Relaxed structures from a DFT study of one Pd atom on free-standing graphene with a six-atom hole (one ring) whose 6 rim atoms each carry one H

They can include metastable forms and reference structures, such as a clean host or a free molecule. Learned potentials proposed many of the starting structures, and made any amorphous part.

A slab (C66H6Pd), relaxed in r2SCAN+rVV10:
73
Lattice="14.7285 0 0 -7.3642 12.7552 0 0 0 14" pbc="T T F"
H 7.382 10.923 5.805
H 13.194 0.914 5.947
C 4.927 7.067 5.944
C 7.387 7.069 5.934
C -3.658 7.779 5.949
C 3.701 7.775 5.942
C 6.159 7.772 5.921
C 8.613 7.774 5.921
C -3.655 9.198 5.927
C 3.696 9.193 5.94
C 6.168 9.185 5.892
C 8.603 9.188 5.882
C 7.384 9.848 5.854
C -4.875 9.912 5.896
C -2.433 9.909 5.949
C 4.917 9.906 5.926
C -4.84 11.297 5.905
H -5.771 11.836 5.884
C -3.658 12.022 5.948
C 3.705 0.711 5.988
C 6.162 0.695 6.012
H 1.589 0.901 5.991
C 2.523 1.436 6.013
C 4.935 1.409 6.008
C 7.383 1.403 6.04
C 4.932 2.823 6.017
C 7.386 2.825 6.033
C 3.71 3.534 6.025
C 6.163 3.533 6.012
C 8.61 3.532 6.038
C 6.162 4.945 5.988
C 8.611 4.946 6.002
C 1.248 4.958 6.023
C 3.706 4.952 6
C 11.068 4.955 6.042
C 7.387 5.649 5.973
C -2.436 5.665 6.022
C 0.022 5.663 6.017
C 2.479 5.661 5.988
C 4.929 5.656 5.976
C 9.843 5.658 5.997
C -2.436 7.076 5.977
C 0.021 7.082 5.98
C 2.477 7.072 5.961
C 9.844 7.069 5.953
C -1.203 7.787 5.97
C 1.245 7.784 5.964
C -1.202 9.199 5.962
C 1.242 9.196 5.967
C 0.021 9.905 5.976
C 2.473 9.903 5.971
C -2.429 11.323 5.962
C 0.021 11.328 6.001
C 2.467 11.315 6.019
C 4.883 11.288 5.99
H 5.812 11.83 6.028
C -1.202 12.036 5.995
C 1.242 12.033 6.037
C 8.605 0.696 6.071
C 9.826 1.413 6.129
C 2.49 2.82 6.051
C 9.838 2.823 6.087
C 1.239 3.544 6.088
C 11.067 3.537 6.104
C -1.195 3.552 6.139
C -1.204 4.963 6.053
C 3.698 12.005 6.057
C 11.061 0.696 6.189
C 12.281 1.427 6.207
C 12.289 2.837 6.171
C 0.024 2.888 6.189
H 0.024 1.821 6.329
Pd 11.79 0.885 8.195

A slab (C66H6Pd), relaxed in r2SCAN+rVV10:
73
Lattice="14.7285 0 0 -7.3642 12.7552 0 0 0 14" pbc="T T F"
H -5.797 11.823 5.799
C 3.681 0.694 5.923
C 6.135 0.681 5.934
C 4.909 1.395 5.934
C 7.354 7.06 5.943
C 9.811 7.057 5.945
C 8.58 7.764 5.923
C -3.685 9.183 5.92
C 6.136 9.179 5.945
C 8.572 9.177 5.894
C 7.354 9.839 5.905
C -4.905 9.899 5.88
C -2.461 9.893 5.931
H 7.354 10.915 5.89
C -4.867 11.283 5.851
C -2.456 11.307 5.918
C -3.684 12.006 5.89
C -1.23 12.021 5.938
C 8.577 0.683 5.982
H 1.568 0.881 6.035
C 2.501 1.416 5.991
C 7.356 1.39 5.953
C 9.801 1.398 6.018
H -0.033 1.785 5.956
C 4.906 2.809 5.965
C 7.355 2.813 5.956
C 9.804 2.811 6.012
C 3.686 3.521 6.014
C 6.134 3.521 5.959
C 8.575 3.522 5.973
C 11.023 3.524 6.049
C 3.677 4.94 6.031
C 6.13 4.934 5.968
C 8.577 4.935 5.964
C 11.031 4.942 6.019
C -2.471 5.648 6.039
C 4.898 5.646 5.993
C 7.353 5.64 5.955
C 9.808 5.647 5.973
C -2.468 7.06 5.994
C -0.01 7.065 6.033
C 2.447 7.062 6.033
C 4.897 7.058 5.987
C -3.69 7.764 5.951
C -1.234 7.771 5.998
C 1.215 7.771 6.025
C 3.671 7.766 6.004
C 6.127 7.764 5.956
C -1.231 9.182 5.968
C 1.213 9.184 6.004
C 3.666 9.186 6.001
C -0.009 9.891 5.981
C 2.443 9.895 6.008
C 4.886 9.901 5.985
C -0.008 11.314 5.968
C 2.439 11.309 6.018
C 4.849 11.287 6.014
H 5.78 11.829 5.999
C 1.212 12.022 5.992
C 3.667 12.009 6.047
C 11.03 0.698 6.083
C 2.473 2.8 6.057
C 12.24 2.81 6.136
C -1.242 4.939 6.102
C 1.218 4.952 6.127
C -0.01 5.647 6.084
C 2.449 5.65 6.066
C 12.205 1.423 6.184
C -0.021 2.833 6.213
C -1.247 3.532 6.172
C 1.221 3.524 6.193
H 13.13 0.888 6.319
Pd 0.68 3.005 8.201

A slab (C66H6Pd), relaxed in r2SCAN+rVV10:
73
Lattice="14.7285 0 0 -7.3642 12.7552 0 0 0 14" pbc="T T F"
H 7.361 10.936 5.83
H 1.553 0.929 5.909
C 7.359 7.083 5.948
C 9.818 7.08 5.95
C -3.685 7.788 5.944
C 6.133 7.787 5.942
C 8.586 7.785 5.932
C -3.68 9.206 5.94
C 3.671 9.211 5.95
C 6.142 9.202 5.91
C 8.577 9.198 5.903
C -4.901 9.919 5.924
C 4.892 9.926 5.93
C 7.36 9.861 5.876
C 4.856 11.31 5.948
H 5.788 11.848 5.943
C 8.583 0.709 6.019
C 11.04 0.724 6.012
H 13.155 0.913 6.024
C 7.362 1.417 6.04
C 9.81 1.422 6.021
C 12.221 1.449 6.037
C 7.359 2.839 6.033
C 9.813 2.837 6.023
C 6.135 3.546 6.036
C 8.582 3.547 6.016
C 11.035 3.547 6.031
C -1.231 4.971 6.023
C 1.221 4.976 6.047
C 3.678 4.968 6.041
C 6.134 4.959 6.007
C 8.584 4.958 5.993
C 11.039 4.966 6.003
C -2.463 5.674 5.99
C -0.006 5.676 6.015
C 2.453 5.678 6.022
C 4.902 5.672 6.004
C 7.358 5.663 5.981
C 9.816 5.669 5.98
C -2.461 7.085 5.963
C -0.005 7.095 5.981
C 2.452 7.09 5.984
C 4.901 7.082 5.968
C -1.229 7.797 5.965
C 1.22 7.8 5.975
C 3.675 7.793 5.964
C -1.226 9.209 5.967
C 1.218 9.212 5.971
C -2.457 9.916 5.968
C -0.005 9.918 5.979
C 2.449 9.922 5.966
C -4.866 11.302 5.975
C -2.45 11.328 6.01
C -0.004 11.342 6.003
C 2.445 11.336 5.981
H -5.796 11.844 6.006
C -3.682 12.019 6.041
C -1.226 12.047 6.031
C 1.218 12.049 6.004
C 3.675 12.035 5.979
C 6.14 0.709 6.064
C 4.918 1.426 6.115
C 4.907 2.837 6.078
C 12.255 2.833 6.061
C -1.222 3.557 6.088
C 1.212 3.566 6.127
C 3.679 3.551 6.094
C 3.684 0.71 6.168
C 2.463 1.44 6.18
C -0.007 2.901 6.18
C 2.457 2.851 6.154
H -0.005 1.833 6.314
Pd 2.941 0.894 8.17

A slab (C66H6Pd), relaxed in r2SCAN+rVV10:
73
Lattice="14.7285 0 0 -7.3642 12.7552 0 0 0 14" pbc="T T F"
H -5.789 11.844 6.358
H 1.564 0.917 6.493
H 7.351 10.943 6.521
C -4.854 11.305 6.521
C 3.686 0.725 6.63
C 2.506 1.454 6.612
C 8.578 9.2 6.641
C -4.897 9.922 6.608
C 7.358 9.857 6.632
C -3.677 12.034 6.603
C 4.912 1.423 6.716
C 2.466 2.834 6.714
C 8.587 7.789 6.723
C -3.679 9.21 6.698
C 6.142 9.202 6.731
C -2.456 9.921 6.72
C -2.452 11.335 6.695
C 6.139 0.709 6.755
C 8.581 0.709 6.836
C 7.36 1.417 6.803
H -0.003 1.808 6.819
C 4.908 2.837 6.754
C 7.36 2.84 6.808
C -0.003 2.899 6.825
C 3.686 3.548 6.756
C 6.138 3.547 6.79
C 8.582 3.548 6.829
C 1.214 3.556 6.774
C -1.231 4.97 6.838
C 1.223 4.97 6.795
C 3.68 4.967 6.788
C 6.136 4.96 6.797
C 8.584 4.96 6.809
C 11.04 4.968 6.833
C -2.463 5.676 6.827
C -0.004 5.673 6.816
C 2.454 5.676 6.792
C 4.904 5.671 6.795
C 7.36 5.665 6.792
C 9.817 5.672 6.803
C -2.461 7.087 6.794
C -0.004 7.094 6.809
C 2.452 7.087 6.801
C 4.902 7.083 6.793
C 7.36 7.085 6.76
C 9.819 7.083 6.758
C -3.684 7.791 6.753
C -1.229 7.799 6.795
C 1.22 7.798 6.807
C 3.675 7.791 6.797
C 6.133 7.788 6.766
C -1.227 9.211 6.774
C 1.218 9.211 6.812
C 3.671 9.21 6.805
C -0.005 9.919 6.796
C 2.448 9.921 6.823
C 4.891 9.925 6.792
C -0.004 11.342 6.795
C 2.444 11.335 6.845
C 4.851 11.307 6.846
C -1.225 12.049 6.751
C 1.217 12.049 6.831
C 11.037 0.724 6.903
C 9.808 1.423 6.868
C 12.215 1.45 6.935
C 9.813 2.837 6.858
C 12.255 2.834 6.897
C 11.035 3.548 6.865
C -1.222 3.556 6.863
H 5.797 11.853 6.852
C 3.673 12.034 6.875
H 13.159 0.906 6.974
Pd -7.179 12.661 7.642

A slab (C66H6Pd), relaxed in r2SCAN+rVV10:
73
Lattice="14.7285 0 0 -7.3642 12.7552 0 0 0 14" pbc="T T F"
H 7.355 10.931 6.338
H -5.783 11.858 6.405
C 7.36 9.854 6.516
C 6.142 9.201 6.631
C 8.581 9.199 6.587
C -4.895 9.924 6.602
C -4.852 11.31 6.564
H 5.791 11.863 6.644
C 7.362 7.087 6.736
C 6.134 7.79 6.72
C 8.589 7.79 6.698
C -3.678 9.211 6.711
C 4.892 9.927 6.692
C 4.852 11.312 6.723
C -3.678 12.037 6.688
C 3.684 0.726 6.765
C 6.14 0.712 6.812
H 1.558 0.91 6.787
C 4.913 1.425 6.808
C 7.362 1.419 6.839
C 2.505 1.453 6.822
C 4.909 2.839 6.842
C 7.362 2.842 6.845
C 6.139 3.55 6.841
C 6.138 4.962 6.825
C 8.586 4.962 6.831
C 4.905 5.674 6.826
C 7.362 5.667 6.8
C 9.818 5.674 6.83
C -2.459 7.089 6.834
C 2.454 7.089 6.838
C 4.903 7.085 6.783
C 9.821 7.084 6.765
C -3.682 7.792 6.768
C -1.227 7.801 6.837
C 1.221 7.801 6.843
C 3.677 7.793 6.79
C -1.225 9.213 6.808
C 1.22 9.213 6.827
C 3.673 9.212 6.764
C -2.455 9.923 6.755
C -0.003 9.921 6.823
C 2.45 9.923 6.806
C -2.451 11.337 6.753
C -0.003 11.344 6.825
C 2.446 11.337 6.828
C 3.675 12.037 6.824
C -1.224 12.051 6.803
C 1.219 12.051 6.843
C 8.583 0.712 6.852
C 11.039 0.725 6.903
C 9.81 1.425 6.884
C 2.467 2.835 6.898
C 9.815 2.839 6.894
C 3.687 3.55 6.873
C 8.584 3.55 6.86
C 11.037 3.55 6.927
C -1.23 4.972 6.94
C 1.225 4.973 6.918
C 3.682 4.97 6.865
C 11.041 4.97 6.887
C -2.461 5.678 6.89
C -0.003 5.676 6.914
C 2.456 5.678 6.872
C -0.003 7.096 6.868
H 13.158 0.903 7.041
C 12.216 1.451 6.991
C 12.256 2.836 6.993
C -0.001 2.903 7.046
C -1.221 3.56 7.01
C 1.216 3.559 6.964
H 0.002 1.815 7.121
Pd 7.454 12.513 7.662

A slab (C66H6Pd), relaxed in r2SCAN+rVV10:
73
Lattice="14.7285 0 0 -7.3642 12.7552 0 0 0 14" pbc="T T F"
H 1.576 0.912 6.365
C 2.512 1.451 6.516
H -0.008 1.811 6.538
H -5.799 11.842 6.494
C 3.689 0.722 6.589
C 2.47 2.834 6.599
C -0.003 2.898 6.63
C 1.217 3.556 6.632
C -4.855 11.303 6.598
C -3.676 12.032 6.612
C 6.142 0.707 6.725
C 4.915 1.421 6.675
C 4.911 2.835 6.7
C 3.688 3.547 6.68
C -1.22 3.554 6.717
C -1.229 4.968 6.744
C 1.226 4.968 6.703
C 3.683 4.965 6.731
C -0.002 5.671 6.736
C 2.457 5.673 6.734
C -3.677 9.208 6.726
C 8.58 9.2 6.745
C -4.896 9.922 6.688
C -2.454 9.919 6.722
C -2.449 11.333 6.688
C -1.223 12.047 6.725
C 8.583 0.707 6.803
H 13.163 0.902 6.822
C 7.362 1.414 6.769
C 9.81 1.421 6.822
C 12.218 1.448 6.823
C 7.362 2.838 6.772
C 9.815 2.835 6.802
C 12.258 2.831 6.774
C 6.14 3.545 6.751
C 8.584 3.545 6.79
C 11.038 3.546 6.786
C 6.138 4.958 6.772
C 8.587 4.958 6.785
C 11.042 4.965 6.775
C -2.46 5.673 6.768
C 4.906 5.669 6.771
C 7.362 5.662 6.786
C 9.819 5.669 6.779
C -2.458 7.085 6.765
C -0.002 7.091 6.762
C 2.455 7.084 6.774
C 4.904 7.08 6.801
C 7.362 7.083 6.792
C 9.821 7.081 6.767
C -3.682 7.789 6.758
C -1.226 7.796 6.764
C 1.222 7.796 6.777
C 3.678 7.788 6.803
C 6.135 7.786 6.812
C 8.589 7.786 6.77
C -1.224 9.209 6.756
C 1.22 9.208 6.795
C 3.673 9.207 6.832
C 6.145 9.2 6.831
C -0.002 9.916 6.774
C 2.45 9.919 6.825
C 7.362 9.857 6.787
H 7.361 10.948 6.765
C -0.002 11.339 6.77
C 2.446 11.333 6.836
C 1.219 12.047 6.804
C 11.039 0.722 6.851
C 4.893 9.922 6.865
C 4.852 11.305 6.909
C 3.674 12.032 6.875
H 5.796 11.849 6.956
Pd 0.173 0.077 7.634

A slab (C66H6), relaxed in r2SCAN+rVV10:
72
Lattice="14.7285 0 0 -7.3642 12.7552 0 0 0 14" pbc="T T F"
C 3.709 0.71 6.994
C 6.165 0.696 6.994
C 8.608 0.696 7
C 11.064 0.71 7.009
H 1.595 0.896 7.003
H 13.177 0.896 7.026
C 2.527 1.435 7.002
C 4.937 1.409 6.995
C 7.386 1.403 6.997
C 9.835 1.409 7.004
C 12.245 1.434 7.018
H 0.022 1.805 7.03
C 2.491 2.82 7.008
C 4.933 2.824 6.999
C 7.386 2.826 6.997
C 9.839 2.824 7.004
C 12.281 2.819 7.017
C 0.022 2.881 7.023
C -1.196 3.542 7.019
C 1.24 3.542 7.015
C 3.711 3.534 7.004
C 6.164 3.534 6.998
C 8.608 3.534 6.999
C 11.061 3.534 7.009
C 6.162 4.946 6.997
C 8.61 4.946 6.997
C -1.205 4.956 7.013
C 1.249 4.956 7.011
C 3.706 4.954 7.004
C 11.066 4.954 7.005
C -2.437 5.662 7.006
C 0.022 5.659 7.01
C 2.48 5.662 7.006
C 4.929 5.658 6.999
C 7.386 5.651 6.995
C 9.843 5.658 6.998
C -2.435 7.073 7
C 0.022 7.08 7.005
C 2.478 7.073 7.003
C 4.928 7.07 6.997
C 7.386 7.072 6.99
C 9.844 7.07 6.992
C -3.658 7.778 6.993
C -1.202 7.785 7.001
C 1.246 7.785 7.003
C 3.702 7.778 6.999
C 6.159 7.775 6.991
C 8.613 7.775 6.987
C -3.654 9.197 6.988
C -1.201 9.197 6.997
C 1.244 9.197 7.001
C 3.697 9.197 6.997
C 6.168 9.189 6.986
C 8.604 9.189 6.98
C -4.874 9.912 6.98
C -2.431 9.908 6.991
C 0.022 9.905 6.998
C 2.474 9.908 7
C 4.917 9.912 6.993
C 7.386 9.85 6.978
H 7.386 10.926 6.97
C -4.837 11.297 6.978
C -2.427 11.322 6.99
C 0.022 11.328 6.997
C 2.471 11.322 7.001
C 4.881 11.297 6.998
H -5.769 11.835 6.971
H 5.813 11.835 6.996
C -3.656 12.021 6.986
C -1.2 12.035 6.994
C 1.243 12.035 7
C 3.699 12.021 7.003
